Relaxed point defects in Nd2O3 (Ia-3)

Each is one defect in a periodic cell, named by the atoms that it adds and removes. Nearby atoms may have rearranged, and its site needn't be the most stable one. Unless it was free, the lattice is the bulk crystal's, which may come from another functional.

O in place of one Nd atom (Nd31O49, charge -2, atomic moments summing to 0.9 μB), loosely relaxed in r2SCAN:
80
Lattice="0 0 -11.14 0 11.14 0 11.14 0 0" pbc="T T T"
Nd 8.37 8.005 -11.133
Nd 2.74 8.689 -11.107
O 7.08 4.131 -10.098
O 4.035 1.419 -10.03
O 1.563 6.924 -10.049
O 10.134 1.597 -9.86
O 9.331 9.559 -9.784
O 1.12 3.955 -9.675
O 6.695 7.096 -9.714
O 4.55 9.56 -9.704
O 7.037 1.089 -9.635
O 4.154 4.446 -9.555
O 9.698 6.608 -9.6
O 1.62 9.759 -9.334
O 9.324 2.537 -9.244
Nd 5.594 2.758 -8.734
Nd 11.112 8.377 -8.716
Nd 8.038 5.499 -8.398
Nd 2.447 5.573 -8.375
Nd 3.151 11.088 -8.376
Nd 8.648 11.084 -8.33
Nd 5.604 8.32 -8.03
Nd 0.125 2.821 -7.888
O 4.158 6.656 -7.159
O 1.495 1.092 -7.117
O 9.735 4.48 -7.079
O 7.022 9.996 -7.14
O 4.506 1.561 -6.998
O 6.721 3.963 -7.016
O 1.117 7.105 -7.01
O 10.018 9.548 -6.962
O 9.626 1.424 -6.688
O 1.599 4.133 -6.656
O 7.163 6.954 -6.716
O 4.05 9.671 -6.694
Nd 2.819 2.39 -5.552
Nd 8.396 3.109 -5.555
Nd 5.587 5.541 -5.593
Nd 2.785 7.998 -5.606
Nd 8.373 8.649 -5.567
Nd 0.018 11.101 -5.575
Nd 5.574 11.111 -5.581
Nd 0.006 5.583 -5.546
O 7.125 1.409 -4.502
O 4.009 4.127 -4.475
O 9.57 6.97 -4.465
O 1.56 9.679 -4.538
O 1.102 1.54 -4.193
O 4.476 7.114 -4.173
O 6.675 9.52 -4.181
O 10.052 4.015 -4.139
O 4.143 1.071 -4.042
O 7.011 4.42 -4.014
O 1.46 6.681 -4.021
O 9.704 9.981 -4.017
Nd 5.534 2.757 -3.172
Nd 0.037 8.352 -3.109
Nd 3.132 5.576 -2.781
Nd 8.707 5.562 -2.788
Nd 8.016 11.11 -2.824
Nd 2.426 11.084 -2.736
Nd 5.568 8.332 -2.45
Nd 0.046 2.726 -2.442
O 9.502 1.35 -1.861
O 6.991 6.656 -1.587
O 1.347 9.346 -1.594
O 4.186 10.012 -1.566
O 6.568 1.521 -1.502
O 4.481 4.006 -1.457
O 1.454 4.51 -1.548
O 10.028 7.114 -1.442
O 1.793 1.585 -1.349
O 7.143 9.674 -1.155
O 9.562 4.156 -1.126
O 4.015 6.993 -1.137
Nd 8.261 2.436 -0.229
Nd 2.79 3.101 -0.031
Nd 11.133 5.539 0
Nd 5.556 5.573 -0.008
Nd 5.569 11.089 -0.018

O in place of one Nd atom (Nd31O49, charge -4, atomic moments summing to 0.9 μB), loosely relaxed in r2SCAN:
80
Lattice="0 0 -11.14 0 11.14 0 11.14 0 0" pbc="T T T"
O 4.051 1.417 -10.063
O 7.175 4.103 -10.083
O 1.596 6.946 -10.084
O 7.036 1.025 -9.787
O 4.55 9.565 -9.751
O 9.297 9.557 -9.784
O 1.184 3.988 -9.739
O 6.717 7.096 -9.749
O 9.827 1.814 -9.553
O 4.205 4.471 -9.589
O 9.729 6.617 -9.622
O 1.613 9.78 -9.399
Nd 11.109 8.411 -8.752
Nd 5.696 2.659 -8.731
Nd 8.702 0.11 -8.368
Nd 8.042 5.534 -8.42
Nd 2.479 5.564 -8.413
Nd 3.143 11.109 -8.404
Nd 5.626 8.359 -8.065
Nd 0.038 2.768 -8.041
O 1.481 1.1 -7.175
O 9.715 4.446 -7.162
O 4.176 6.686 -7.182
O 7.061 9.926 -7.174
O 7.078 1.547 -7.123
O 4.352 1.615 -7.059
O 1.123 7.128 -7.057
O 6.657 4.093 -7.047
O 10.073 9.58 -6.986
O 1.616 4.159 -6.715
O 7.184 6.978 -6.728
O 4.084 9.714 -6.739
O 9.786 1.459 -6.597
Nd 5.714 0.127 -5.727
Nd 8.354 3.029 -5.663
Nd 2.812 8.016 -5.655
Nd 2.796 2.434 -5.591
Nd 0.02 5.545 -5.612
Nd 5.601 5.581 -5.592
Nd 8.403 8.688 -5.61
Nd 0.071 11.106 -5.599
O 4.025 4.154 -4.483
O 9.587 6.959 -4.507
O 1.62 9.663 -4.548
O 7.182 1.451 -4.358
O 1.153 1.528 -4.199
O 10.096 3.997 -4.173
O 4.475 7.152 -4.188
O 6.727 9.572 -4.22
O 4.195 1.107 -4.089
O 7.032 4.441 -4.05
O 1.48 6.659 -4.075
O 9.754 9.976 -4.027
Nd 5.583 2.754 -3.156
Nd 0.065 8.334 -3.153
Nd 8.754 5.525 -2.831
Nd 3.159 5.59 -2.802
Nd 2.497 11.091 -2.803
Nd 8.075 11.134 -2.806
Nd 0.09 2.728 -2.47
Nd 5.621 8.354 -2.505
O 9.622 1.312 -1.817
O 1.486 4.527 -1.581
O 7.035 6.655 -1.633
O 1.385 9.341 -1.639
O 4.22 9.988 -1.643
O 6.642 1.539 -1.489
O 4.504 4.024 -1.472
O 10.056 7.126 -1.473
O 1.892 1.594 -1.402
O 9.623 4.161 -1.154
O 7.173 9.665 -1.188
O 4.063 6.995 -1.147
Nd 8.449 2.388 -0.089
Nd 5.588 11.11 -0.081
Nd 2.843 3.115 -0.046
Nd 0.03 5.55 -0.03
Nd 5.611 5.545 -0.031
Nd 8.391 8.017 -0.016
Nd 2.774 8.692 -0.009

Nd in place of one O atom (Nd33O47, charge +1, atomic moments summing to 1.3 μB), loosely relaxed in r2SCAN:
80
Lattice="0 0 -11.14 0 11.14 0 11.14 0 0" pbc="T T T"
Nd 8.309 2.422 -11.134
Nd 0.023 5.629 -11.132
Nd 5.55 5.589 -11.133
Nd 8.333 8.017 -11.126
Nd 2.801 8.704 -11.136
O 4.02 1.43 -10.041
O 7.116 4.134 -10.02
O 1.593 7.019 -9.998
O 9.557 9.696 -10.011
O 9.974 1.515 -9.73
O 1.164 4.049 -9.726
O 6.688 7.121 -9.691
O 4.463 9.575 -9.703
O 7.014 1.105 -9.572
O 4.125 4.463 -9.571
O 9.711 6.665 -9.551
O 1.423 10.047 -9.553
Nd 11.138 8.348 -8.753
Nd 5.575 2.781 -8.737
Nd 3.144 0.001 -8.371
Nd 8.012 5.551 -8.374
Nd 0.005 2.765 -8.268
Nd 2.467 5.582 -8.331
Nd 8.673 11.112 -8.328
Nd 5.567 8.345 -8.024
O 1.463 1.224 -7.106
O 4.611 1.435 -7.081
O 9.736 4.345 -7.109
O 4.145 6.692 -7.117
O 9.925 9.427 -7.067
O 6.987 9.99 -7.125
O 6.633 4.017 -7.015
O 1.129 7.214 -7.01
O 7.16 6.976 -6.706
O 3.979 9.688 -6.692
O 9.642 1.342 -6.61
O 1.578 4.184 -6.593
Nd 3.143 2.551 -5.703
Nd 11.052 5.821 -5.652
Nd 0.111 10.759 -5.732
Nd 8.168 3.122 -5.583
Nd 8.307 8.664 -5.55
Nd 5.591 5.62 -5.545
Nd 2.831 8.005 -5.544
Nd 5.567 11.064 -5.543
Nd 0.083 2.715 -5.359
O 7.11 1.41 -4.455
O 4.096 4.176 -4.425
O 9.531 7.015 -4.396
O 1.649 9.688 -4.376
O 4.46 7.144 -4.119
O 6.701 9.549 -4.112
O 9.755 9.95 -4.064
O 4.166 1.131 -4.023
O 9.927 4.028 -4.028
O 7.004 4.444 -3.995
O 1.397 6.69 -4.029
Nd 5.58 2.776 -3.083
Nd 0.014 8.351 -3.069
Nd 2.49 0.029 -2.765
Nd 3.102 5.548 -2.794
Nd 8.072 11.136 -2.819
Nd 8.671 5.576 -2.734
Nd 5.57 8.356 -2.423
Nd 11.106 2.823 -2.183
O 4.145 10.041 -1.56
O 9.674 1.091 -1.503
O 1.45 4.506 -1.494
O 6.984 6.698 -1.542
O 6.693 1.541 -1.438
O 4.467 4.012 -1.423
O 10.017 7.161 -1.401
O 1.135 9.574 -1.414
O 1.553 1.432 -1.086
O 3.985 7.006 -1.12
O 7.162 9.708 -1.131
O 9.54 4.184 -1.019
Nd 2.824 3.14 -0.004
Nd 5.598 11.124 -0.001
Nd 11.119 11.087 -0.013

Nd in place of one O atom (Nd33O47, charge +3), loosely relaxed in r2SCAN:
80
Lattice="0 0 -11.14 0 11.14 0 11.14 0 0" pbc="T T T"
Nd 5.55 5.594 -11.138
Nd 8.327 8.014 -11.127
Nd 2.811 8.701 -11.121
Nd 5.594 11.116 -11.13
O 4.017 1.431 -10.025
O 7.118 4.135 -10.033
O 1.601 7.018 -9.985
O 9.541 9.704 -9.987
O 9.958 1.524 -9.724
O 1.173 4.056 -9.743
O 6.68 7.129 -9.698
O 4.446 9.59 -9.685
O 7.024 1.099 -9.566
O 4.119 4.465 -9.568
O 9.717 6.652 -9.562
O 1.412 10.066 -9.532
Nd 5.581 2.791 -8.756
Nd 11.137 8.338 -8.766
Nd 11.084 2.855 -8.372
Nd 7.997 5.566 -8.388
Nd 3.138 11.138 -8.37
Nd 2.48 5.604 -8.338
Nd 8.661 11.104 -8.342
Nd 5.567 8.352 -8.026
O 9.718 4.334 -7.141
O 4.147 6.692 -7.112
O 6.999 10.001 -7.118
O 1.442 1.235 -7.004
O 4.604 1.505 -7.042
O 6.608 4.023 -7.017
O 1.138 7.243 -7.007
O 9.949 9.415 -7.037
O 7.157 6.983 -6.704
O 3.981 9.71 -6.689
O 1.511 4.174 -6.568
O 9.686 1.384 -6.502
Nd 3.183 2.497 -5.662
Nd 11.048 5.877 -5.661
Nd 0.076 10.684 -5.719
Nd 8.118 3.122 -5.595
Nd 0.16 2.657 -5.502
Nd 5.596 5.639 -5.542
Nd 2.851 8.012 -5.537
Nd 8.28 8.654 -5.536
Nd 5.578 11.054 -5.536
O 7.101 1.413 -4.456
O 4.087 4.166 -4.448
O 9.523 7.005 -4.388
O 1.632 9.689 -4.379
O 10.062 3.939 -4.131
O 4.464 7.142 -4.112
O 6.692 9.554 -4.106
O 9.759 9.967 -4.059
O 4.133 1.138 -4.022
O 7.036 4.427 -4
O 1.386 6.694 -4.037
Nd 5.586 2.779 -3.071
Nd 0.011 8.344 -3.05
Nd 3.111 5.567 -2.793
Nd 8.051 11.129 -2.8
Nd 8.681 5.564 -2.733
Nd 2.493 11.129 -2.732
Nd 5.574 8.349 -2.414
Nd 11.115 2.82 -2.154
O 7.004 6.676 -1.558
O 4.141 10.036 -1.552
O 9.681 1.099 -1.512
O 1.455 4.488 -1.514
O 6.682 1.534 -1.438
O 4.466 4.02 -1.436
O 10.012 7.153 -1.406
O 1.135 9.568 -1.401
O 1.547 1.43 -1.097
O 3.982 7.009 -1.121
O 7.155 9.704 -1.126
O 9.567 4.166 -1.042
Nd 8.286 2.423 -0.011
Nd 2.847 3.137 -0.014
Nd 0.038 5.656 -0.018
Nd 11.115 11.077 -0.012

Nd in place of one O atom (Nd33O47, charge +5), loosely relaxed in r2SCAN:
80
Lattice="0 0 -11.14 0 11.14 0 11.14 0 0" pbc="T T T"
Nd 5.55 5.587 -11.127
Nd 8.329 8.009 -11.115
Nd 2.832 8.676 -11.097
Nd 5.609 11.102 -11.12
O 4 1.417 -10.048
O 7.139 4.139 -10.031
O 1.621 7.026 -9.961
O 9.551 9.707 -10.01
O 9.979 1.509 -9.761
O 1.179 4.035 -9.77
O 6.717 7.082 -9.657
O 4.449 9.589 -9.666
O 7.034 1.09 -9.585
O 4.103 4.449 -9.575
O 9.741 6.628 -9.53
O 1.397 10.118 -9.52
Nd 5.593 2.791 -8.807
Nd 11.138 8.35 -8.779
Nd 0.062 2.733 -8.444
Nd 8.023 5.555 -8.385
Nd 3.164 11.113 -8.377
Nd 8.639 11.086 -8.36
Nd 2.499 5.615 -8.337
Nd 5.578 8.338 -8.018
O 4.666 1.494 -7.102
O 4.148 6.69 -7.095
O 9.92 9.373 -7.061
O 6.983 10.012 -7.098
O 6.577 4.019 -7.018
O 9.855 4.129 -6.997
O 1.148 7.292 -7
O 1.479 1.251 -6.797
O 7.18 6.975 -6.707
O 3.985 9.699 -6.702
O 1.52 4.175 -6.566
O 9.698 1.317 -6.506
Nd 3.271 2.588 -5.823
Nd 0.039 10.645 -5.801
Nd 11.086 5.956 -5.659
Nd 0.028 2.764 -5.567
Nd 8.015 3.07 -5.601
Nd 5.609 5.675 -5.517
Nd 2.86 8.045 -5.527
Nd 8.257 8.655 -5.526
Nd 5.535 11.033 -5.535
O 7.01 1.405 -4.446
O 4.071 4.21 -4.445
O 9.517 7.004 -4.374
O 1.611 9.747 -4.376
O 3.942 1.241 -4.089
O 4.465 7.17 -4.102
O 6.671 9.561 -4.101
O 9.769 10.032 -4.075
O 10.096 3.882 -4.003
O 7.043 4.402 -3.996
O 1.373 6.733 -4.037
Nd 5.527 2.794 -3.068
Nd 11.136 8.378 -3.04
Nd 3.109 5.615 -2.784
Nd 8.014 11.133 -2.8
Nd 8.665 5.58 -2.713
Nd 2.569 11.044 -2.692
Nd 5.599 8.33 -2.4
Nd 11.034 2.899 -2.098
O 9.666 1.114 -1.546
O 1.449 4.5 -1.533
O 7.012 6.661 -1.54
O 4.164 10.013 -1.545
O 6.645 1.531 -1.446
O 4.45 4.045 -1.442
O 10.007 7.156 -1.402
O 1.168 9.542 -1.388
O 1.545 1.436 -1.255
O 3.999 7.015 -1.103
O 7.168 9.699 -1.119
O 9.6 4.163 -0.975
Nd 2.858 3.124 -0.054
Nd 11.109 11.059 -0.06
Nd 8.259 2.41 -0.014
Nd 0.068 5.694 -0.008

Nd in place of one O atom (Nd33O47, charge -1, atomic moments summing to 2.3 μB), loosely relaxed in r2SCAN:
80
Lattice="0 0 -11.14 0 11.14 0 11.14 0 0" pbc="T T T"
Nd 2.816 3.145 -11.126
Nd 5.543 5.594 -11.139
Nd 0.018 5.664 -11.093
Nd 8.35 8.033 -11.108
Nd 5.568 11.132 -11.128
O 3.994 1.423 -10.026
O 7.117 4.137 -10.022
O 1.611 7.033 -9.991
O 9.59 9.711 -10.026
O 9.979 1.532 -9.746
O 1.139 4.045 -9.727
O 6.69 7.126 -9.703
O 4.458 9.557 -9.703
O 1.445 10.066 -9.661
O 7.005 1.111 -9.583
O 4.134 4.459 -9.581
O 9.713 6.701 -9.528
Nd 5.559 2.773 -8.721
Nd 0.075 8.394 -8.684
Nd 8.026 5.56 -8.36
Nd 2.446 5.556 -8.316
Nd 3.096 11.072 -8.293
Nd 8.67 11.11 -8.344
Nd 11.13 2.782 -8.22
Nd 5.58 8.351 -8.018
O 1.468 1.244 -7.107
O 4.609 1.413 -7.074
O 9.702 4.355 -7.132
O 4.133 6.707 -7.146
O 9.87 9.429 -7.074
O 7.002 9.992 -7.128
O 6.63 4.025 -7.021
O 1.096 7.062 -7.005
O 9.597 1.35 -6.681
O 1.564 4.118 -6.68
O 7.147 6.977 -6.71
O 4.084 9.672 -6.657
Nd 0.146 10.736 -5.785
Nd 3.127 2.565 -5.704
Nd 8.201 3.125 -5.579
Nd 5.563 5.626 -5.564
Nd 2.757 8.044 -5.616
Nd 11.117 5.65 -5.533
Nd 8.333 8.64 -5.549
Nd 5.602 11.075 -5.544
Nd 0.141 2.578 -5.301
O 7.144 1.416 -4.428
O 4.124 4.18 -4.427
O 9.533 6.982 -4.38
O 1.647 9.695 -4.34
O 4.442 7.163 -4.144
O 6.717 9.545 -4.108
O 4.203 1.125 -4.011
O 9.836 3.973 -4.026
O 6.979 4.474 -3.999
O 1.413 6.748 -4.009
O 9.732 9.933 -4.047
Nd 5.589 2.785 -3.09
Nd 0.008 8.362 -3.075
Nd 2.482 0.045 -2.796
Nd 3.075 5.533 -2.834
Nd 8.077 11.132 -2.804
Nd 8.657 5.573 -2.741
Nd 5.553 8.354 -2.441
Nd 0.005 2.902 -2.196
O 4.145 10.048 -1.567
O 9.676 1.122 -1.531
O 6.98 6.711 -1.543
O 6.684 1.548 -1.426
O 4.468 4.005 -1.424
O 1.468 4.567 -1.427
O 10.009 7.172 -1.394
O 1.127 9.59 -1.434
O 1.558 1.464 -1.111
O 3.987 7.003 -1.133
O 7.152 9.715 -1.113
O 9.542 4.209 -1.003
Nd 8.32 2.432 -0.001
Nd 2.792 8.715 -0.02
Nd 11.129 11.117 -0.034

Nd in place of one O atom (Nd33O47, charge -3, atomic moments summing to 1.4 μB), loosely relaxed in r2SCAN:
80
Lattice="0 0 -11.14 0 11.14 0 11.14 0 0" pbc="T T T"
Nd 5.567 0.017 -11.133
Nd 8.318 2.436 -11.123
Nd 2.81 3.162 -11.135
Nd 0.023 5.657 -11.063
Nd 8.36 8.046 -11.117
O 3.985 1.44 -10.025
O 7.11 4.162 -10.036
O 1.615 7.036 -9.987
O 9.6 9.704 -10.016
O 9.973 1.532 -9.738
O 1.135 4.027 -9.711
O 4.133 4.504 -9.673
O 6.696 7.143 -9.725
O 4.46 9.575 -9.713
O 6.987 1.12 -9.572
O 1.452 10.061 -9.645
O 9.717 6.722 -9.526
Nd 5.51 2.843 -8.69
Nd 0.103 8.382 -8.64
Nd 8.046 5.563 -8.362
Nd 2.484 5.484 -8.266
Nd 3.105 11.083 -8.291
Nd 8.659 11.112 -8.342
Nd 11.104 2.786 -8.163
Nd 5.583 8.365 -8.03
O 4.125 6.792 -7.18
O 1.478 1.211 -7.092
O 4.624 1.4 -7.071
O 6.722 4.017 -7.054
O 9.7 4.374 -7.138
O 9.841 9.416 -7.07
O 7.002 9.988 -7.121
O 1.122 7.018 -6.993
O 9.58 1.356 -6.732
O 1.481 4.081 -6.704
O 7.129 6.97 -6.739
O 4.087 9.69 -6.661
Nd 0.168 10.736 -5.798
Nd 3.118 2.605 -5.72
Nd 5.496 5.547 -5.662
Nd 8.232 3.111 -5.573
Nd 2.75 8.057 -5.629
Nd 0.026 5.589 -5.468
Nd 8.325 8.6 -5.546
Nd 5.606 11.086 -5.546
Nd 0.161 2.504 -5.207
O 7.145 1.41 -4.425
O 4.161 4.161 -4.387
O 9.539 6.964 -4.365
O 1.656 9.711 -4.33
O 4.436 7.143 -4.174
O 6.72 9.544 -4.115
O 4.216 1.104 -4.008
O 9.816 3.979 -4.034
O 6.973 4.466 -4.007
O 1.426 6.796 -4.003
O 9.711 9.879 -4.05
Nd 5.592 2.782 -3.096
Nd 0.009 8.366 -3.069
Nd 3.047 5.483 -2.872
Nd 2.469 0.086 -2.803
Nd 8.64 5.568 -2.753
Nd 8.112 11.138 -2.821
Nd 5.534 8.351 -2.475
Nd 0.02 2.914 -2.206
O 6.983 6.74 -1.564
O 4.147 10.055 -1.569
O 9.652 1.096 -1.481
O 6.693 1.556 -1.423
O 4.476 4.003 -1.435
O 1.47 4.591 -1.386
O 10.017 7.169 -1.384
O 1.124 9.596 -1.423
O 1.543 1.472 -1.08
O 3.98 7.017 -1.148
O 7.151 9.726 -1.116
O 9.527 4.219 -1.001
Nd 5.54 5.612 -0.032
Nd 2.792 8.713 -0.02
Nd 11.126 11.126 -0.017

Nd in place of one O atom (Nd33O47, charge +2, atomic moments summing to 0.6 μB), loosely relaxed in r2SCAN:
80
Lattice="0 0 -11.14 0 11.14 0 11.14 0 0" pbc="T T T"
Nd 5.552 5.591 -11.138
Nd 8.333 8.017 -11.13
Nd 2.806 8.7 -11.124
Nd 5.596 11.12 -11.135
O 4.017 1.43 -10.03
O 7.122 4.136 -10.028
O 1.595 7.019 -9.988
O 9.55 9.698 -10.001
O 9.978 1.524 -9.735
O 1.162 4.043 -9.732
O 6.686 7.126 -9.697
O 4.451 9.589 -9.691
O 7.02 1.105 -9.573
O 4.124 4.463 -9.571
O 9.714 6.659 -9.553
O 1.415 10.06 -9.535
Nd 5.577 2.782 -8.751
Nd 11.134 8.348 -8.749
Nd 3.135 0.007 -8.364
Nd 8.009 5.56 -8.383
Nd 11.116 2.8 -8.332
Nd 2.481 5.595 -8.334
Nd 8.667 11.108 -8.326
Nd 5.567 8.353 -8.029
O 4.594 1.485 -7.056
O 9.735 4.33 -7.121
O 4.149 6.697 -7.113
O 9.924 9.427 -7.053
O 6.986 10.001 -7.12
O 1.434 1.248 -7.04
O 6.61 4.024 -7.019
O 1.141 7.226 -7.007
O 7.161 6.982 -6.713
O 3.977 9.704 -6.695
O 9.642 1.362 -6.591
O 1.57 4.171 -6.608
Nd 3.148 2.529 -5.659
Nd 11.071 5.851 -5.657
Nd 0.081 10.747 -5.712
Nd 8.116 3.103 -5.611
Nd 5.601 5.642 -5.541
Nd 2.841 8.019 -5.539
Nd 8.295 8.658 -5.545
Nd 5.564 11.06 -5.539
Nd 0.098 2.731 -5.429
O 7.097 1.408 -4.46
O 4.112 4.173 -4.443
O 9.531 6.992 -4.402
O 1.641 9.697 -4.372
O 9.99 3.954 -4.068
O 4.46 7.145 -4.114
O 6.691 9.552 -4.111
O 9.748 9.941 -4.053
O 4.147 1.136 -4.013
O 7.031 4.43 -4.008
O 1.398 6.696 -4.034
Nd 5.587 2.777 -3.076
Nd 0.015 8.347 -3.061
Nd 3.104 5.547 -2.799
Nd 8.066 11.132 -2.813
Nd 2.494 0.008 -2.744
Nd 8.68 5.562 -2.735
Nd 5.571 8.352 -2.418
Nd 11.129 2.811 -2.155
O 6.998 6.681 -1.555
O 4.142 10.036 -1.554
O 9.678 1.089 -1.501
O 1.458 4.501 -1.487
O 6.69 1.537 -1.44
O 4.471 4.014 -1.43
O 10.014 7.152 -1.407
O 1.137 9.565 -1.406
O 1.552 1.429 -1.081
O 3.982 7.003 -1.12
O 7.158 9.706 -1.13
O 9.568 4.167 -1.037
Nd 8.299 2.421 -0.006
Nd 2.841 3.14 -0.008
Nd 0.033 5.648 -0.004
Nd 11.114 11.07 -0.014

Nd in place of one O atom (Nd33O47, charge +4, atomic moments summing to 0.4 μB), loosely relaxed in r2SCAN:
80
Lattice="0 0 -11.14 0 11.14 0 11.14 0 0" pbc="T T T"
Nd 5.552 5.591 -11.128
Nd 8.329 8.009 -11.123
Nd 2.82 8.695 -11.113
Nd 5.597 11.114 -11.127
O 4.008 1.423 -10.033
O 7.133 4.134 -10.03
O 1.615 7.022 -9.975
O 9.542 9.702 -9.991
O 1.179 4.041 -9.755
O 9.973 1.514 -9.747
O 6.704 7.104 -9.676
O 4.454 9.584 -9.681
O 7.03 1.096 -9.577
O 4.111 4.46 -9.568
O 9.735 6.64 -9.545
O 1.41 10.087 -9.534
Nd 5.583 2.791 -8.781
Nd 0.003 8.347 -8.771
Nd 0.009 2.785 -8.407
Nd 8.021 5.553 -8.383
Nd 3.151 11.121 -8.377
Nd 2.483 5.61 -8.338
Nd 8.649 11.1 -8.349
Nd 5.575 8.341 -8.025
O 4.624 1.513 -7.063
O 9.784 4.227 -7.063
O 4.143 6.693 -7.106
O 6.993 10.003 -7.111
O 6.59 4.025 -7.02
O 1.148 7.267 -7.004
O 9.948 9.403 -7.04
O 1.457 1.244 -6.947
O 7.174 6.975 -6.703
O 3.987 9.707 -6.695
O 1.507 4.172 -6.554
O 9.684 1.354 -6.509
Nd 0.054 10.685 -5.751
Nd 3.203 2.519 -5.721
Nd 11.069 5.925 -5.661
Nd 8.056 3.102 -5.597
Nd 0.079 2.717 -5.529
Nd 5.594 5.658 -5.532
Nd 2.855 8.033 -5.53
Nd 8.271 8.657 -5.529
Nd 5.562 11.045 -5.536
O 4.073 4.183 -4.452
O 7.063 1.406 -4.448
O 9.518 7.006 -4.379
O 1.622 9.726 -4.379
O 4.049 1.177 -4.05
O 10.066 3.927 -4.068
O 4.465 7.159 -4.109
O 6.679 9.556 -4.103
O 9.762 10.001 -4.065
O 7.032 4.419 -3.997
O 1.378 6.716 -4.036
Nd 5.557 2.784 -3.071
Nd 0 8.361 -3.046
Nd 3.115 5.602 -2.788
Nd 8.032 11.124 -2.792
Nd 8.672 5.569 -2.721
Nd 2.522 11.096 -2.702
Nd 5.584 8.335 -2.405
Nd 11.087 2.851 -2.156
O 4.147 10.03 -1.558
O 9.68 1.106 -1.534
O 1.458 4.489 -1.528
O 7.007 6.667 -1.545
O 6.667 1.534 -1.444
O 4.461 4.036 -1.444
O 10.013 7.149 -1.403
O 1.15 9.555 -1.4
O 1.543 1.431 -1.149
O 3.993 7.013 -1.107
O 7.154 9.699 -1.116
O 9.595 4.157 -1.022
Nd 8.279 2.416 -0.018
Nd 2.859 3.132 -0.034
Nd 0.056 5.668 -0.014
Nd 11.108 11.059 -0.036

Nd in place of one O atom (Nd33O47, charge -2, atomic moments summing to 1.8 μB), loosely relaxed in r2SCAN:
80
Lattice="0 0 -11.14 0 11.14 0 11.14 0 0" pbc="T T T"
Nd 5.569 0.01 -11.123
Nd 8.303 2.433 -11.115
Nd 0.031 5.66 -11.076
Nd 8.361 8.039 -11.111
O 3.982 1.435 -10.028
O 7.108 4.156 -10.025
O 1.622 7.032 -9.992
O 9.6 9.705 -10.015
O 9.975 1.529 -9.741
O 1.144 4.029 -9.723
O 4.13 4.498 -9.672
O 6.705 7.134 -9.714
O 4.46 9.567 -9.707
O 1.454 10.066 -9.654
O 6.991 1.115 -9.565
O 9.726 6.706 -9.523
Nd 5.506 2.837 -8.693
Nd 0.101 8.389 -8.66
Nd 8.042 5.56 -8.362
Nd 2.491 5.486 -8.27
Nd 3.109 11.075 -8.295
Nd 8.664 11.111 -8.337
Nd 11.125 2.776 -8.198
Nd 5.589 8.361 -8.025
O 4.126 6.782 -7.173
O 1.478 1.234 -7.102
O 4.629 1.384 -7.079
O 9.717 4.36 -7.113
O 9.856 9.414 -7.065
O 7.004 9.993 -7.115
O 6.718 4.014 -7.047
O 1.112 7.033 -7.003
O 9.609 1.343 -6.707
O 1.489 4.101 -6.674
O 7.133 6.963 -6.728
O 4.087 9.682 -6.655
Nd 0.168 10.744 -5.801
Nd 3.154 2.599 -5.747
Nd 5.492 5.55 -5.652
Nd 8.212 3.116 -5.568
Nd 2.756 8.053 -5.629
Nd 11.116 5.656 -5.533
Nd 8.318 8.619 -5.546
Nd 5.601 11.078 -5.539
Nd 0.126 2.574 -5.261
O 7.145 1.409 -4.419
O 4.112 4.165 -4.373
O 9.53 6.974 -4.376
O 1.648 9.704 -4.335
O 4.436 7.149 -4.164
O 6.719 9.55 -4.105
O 4.2 1.124 -4.012
O 9.838 3.985 -4.009
O 6.968 4.463 -4.008
O 1.412 6.757 -4.012
O 9.719 9.897 -4.05
Nd 5.587 2.784 -3.088
Nd 0.007 8.363 -3.075
Nd 2.478 0.057 -2.797
Nd 3.075 5.535 -2.837
Nd 8.099 11.133 -2.81
Nd 8.642 5.571 -2.746
Nd 5.549 8.354 -2.464
Nd 11.123 2.89 -2.181
O 6.986 6.735 -1.556
O 4.148 10.051 -1.569
O 9.657 1.114 -1.489
O 6.684 1.553 -1.42
O 4.472 4.01 -1.433
O 1.46 4.566 -1.431
O 10.018 7.167 -1.39
O 1.126 9.588 -1.427
O 3.987 7.014 -1.151
O 1.551 1.46 -1.104
O 7.156 9.722 -1.11
O 9.523 4.214 -0.993
Nd 2.816 3.154 -0.002
Nd 5.55 5.606 -0.019
Nd 2.795 8.71 -0.015
Nd 11.128 11.116 -0.02
